Relaxed crystal structures

BaMgTe2O7 (Ama2), relaxed in HSE06:
{"group": "Ama2", "cell": {"a": 5.558, "b": 15.409, "c": 7.304}, "sites": [["Ba", "4b", 0.25, 0.2107, 0], ["Mg", "4b", 0.25, 0.1156, 0.4854], ["Te", "4b", 0.25, 0.4228, 0.7388], ["Te", "4b", 0.25, 0.4262, 0.2561], ["O", "4a", 0, 0, 0.1289], ["O", "4b", 0.25, 0.3664, 0.4981], ["O", "4b", 0.25, 0.4846, 0.9651], ["O", "8c", 0.0053, 0.1431, 0.6889], ["O", "8c", 0.0066, 0.3457, 0.8084]]}

BaSrMgTeO6 (P4/nmm), relaxed in HSE06:
{"group": "P4/nmm", "origin": 2, "cell": {"a": 5.669, "c": 8.026}, "sites": [["Ba", "2a", 0.75, 0.25, 0], ["Sr", "2b", 0.75, 0.25, 0.5], ["Mg", "2c", 0.25, 0.25, 0.2547], ["Te", "2c", 0.25, 0.25, 0.7443], ["O", "8j", 0.5109, 0.5109, 0.2578], ["O", "2c", 0.25, 0.25, 0.5078], ["O", "2c", 0.25, 0.25, 0.9851]]}

BaSrMgO3 (C2/c), relaxed in HSE06:
{"group": "C2/c", "cell": {"a": 5.861, "b": 11.129, "c": 12.148, "beta": 92.06}, "sites": [["Ba", "8f", 0.2335, 0.21, 0.3492], ["Sr", "8f", 0.2213, 0.106, 0.9241], ["Mg", "8f", 0.2328, 0.4949, 0.8377], ["O", "4e", 0, -0.0043, 0.25], ["O", "4e", 0, 0.4175, 0.25], ["O", "8f", 0.1852, 0.3236, 0.8749], ["O", "8f", 0.2104, 0.0924, 0.5303]]}
